Relaxed crystal structures

Sr3GeBr2 (Immm), relaxed in r2SCAN+rVV10:
{"group": "Immm", "cell": {"a": 4.597, "b": 6.265, "c": 13.865}, "sites": [["Sr", "2a", 0, 0, 0], ["Sr", "4i", 0, 0, 0.3549], ["Ge", "2d", 0.5, 0, 0.5], ["Br", "4j", 0.5, 0, 0.1774]]}

SrGe2 (P-3m1), relaxed in r2SCAN+rVV10:
{"group": "P-3m1", "cell": {"a": 4.11, "c": 5.128}, "sites": [["Sr", "1a", 0, 0, 0], ["Ge", "2d", "1/3", "2/3", 0.4043]]}

BaGe2 (P-3m1), relaxed in r2SCAN+rVV10:
{"group": "P-3m1", "cell": {"a": 4.226, "c": 5.332}, "sites": [["Ba", "1a", 0, 0, 0], ["Ge", "2d", "1/3", "2/3", 0.4135]]}

SrSnGe (P-3m1), relaxed in r2SCAN+rVV10:
{"group": "P-3m1", "cell": {"a": 4.329, "c": 10.635}, "sites": [["Sr", "1a", 0, 0, 0], ["Sr", "1b", 0, 0, 0.5], ["Ge", "2d", "1/3", "2/3", 0.1844], ["Sn", "2d", "1/3", "2/3", 0.71]]}

SrGe4 (R-3m), relaxed in r2SCAN+rVV10:
{"group": "R-3m", "cell": {"a": 4.034, "c": 25.859}, "sites": [["Sr", "3a", 0, 0, 0], ["Ge", "6c", 0, 0, 0.2494], ["Ge", "6c", 0, 0, 0.4524]]}

SrGe6 (R-3m), relaxed in r2SCAN+rVV10:
{"group": "R-3m", "cell": {"a": 4.027, "c": 35.618}, "sites": [["Sr", "3a", 0, 0, 0], ["Ge", "6c", 0, 0, 0.3941], ["Ge", "6c", 0, 0, 0.2467], ["Ge", "6c", 0, 0, 0.1777]]}

SrGe4 (R-3m), relaxed in r2SCAN+rVV10:
{"group": "R-3m", "cell": {"a": 4.051, "c": 51.052}, "sites": [["Sr", "6c", 0, 0, 0.0507], ["Ge", "6c", 0, 0, 0.3236], ["Ge", "6c", 0, 0, 0.4263], ["Ge", "6c", 0, 0, 0.2225], ["Ge", "6c", 0, 0, 0.1743]]}

Sr3Ge10 (R-3m), relaxed in r2SCAN+rVV10:
{"group": "R-3m", "cell": {"a": 4.063, "c": 66.522}, "sites": [["Sr", "3a", 0, 0, 0], ["Sr", "6c", 0, 0, 0.0778], ["Ge", "6c", 0, 0, 0.3648], ["Ge", "6c", 0, 0, 0.2869], ["Ge", "6c", 0, 0, 0.4435], ["Ge", "6c", 0, 0, 0.2095], ["Ge", "6c", 0, 0, 0.1725]]}

SrSnGe3 (R-3m), relaxed in r2SCAN+rVV10:
{"group": "R-3m", "cell": {"a": 4.202, "c": 52.31}, "sites": [["Sr", "6c", 0, 0, 0.0475], ["Ge", "6c", 0, 0, 0.3243], ["Sn", "6c", 0, 0, 0.4263], ["Ge", "6c", 0, 0, 0.2207], ["Ge", "6c", 0, 0, 0.1736]]}

SrGe4 (P-3m1), relaxed in r2SCAN+rVV10:
{"group": "P-3m1", "cell": {"a": 4.055, "c": 25.408}, "sites": [["Sr", "1a", 0, 0, 0], ["Sr", "2c", 0, 0, 0.2035], ["Ge", "2d", "1/3", "2/3", 0.0825], ["Ge", "2d", "1/3", "2/3", 0.8788], ["Ge", "2d", "1/3", "2/3", 0.2883], ["Ge", "2d", "1/3", "2/3", 0.6759], ["Ge", "2d", "1/3", "2/3", 0.5793], ["Ge", "2c", 0, 0, 0.4516]]}

SrGe4 (P21/m), relaxed in r2SCAN+rVV10:
{"group": "P2_1/m", "cell": {"a": 6.77, "b": 4.029, "c": 9.161, "beta": 91.88}, "sites": [["Sr", "2e", 0.7508, 0.25, 0.3917], ["Ge", "2e", 0.0925, 0.25, 0.0392], ["Ge", "2e", 0.4301, 0.25, 0.9412], ["Ge", "2e", 0.2025, 0.25, 0.3048], ["Ge", "2e", 0.5719, 0.25, 0.6958]]}
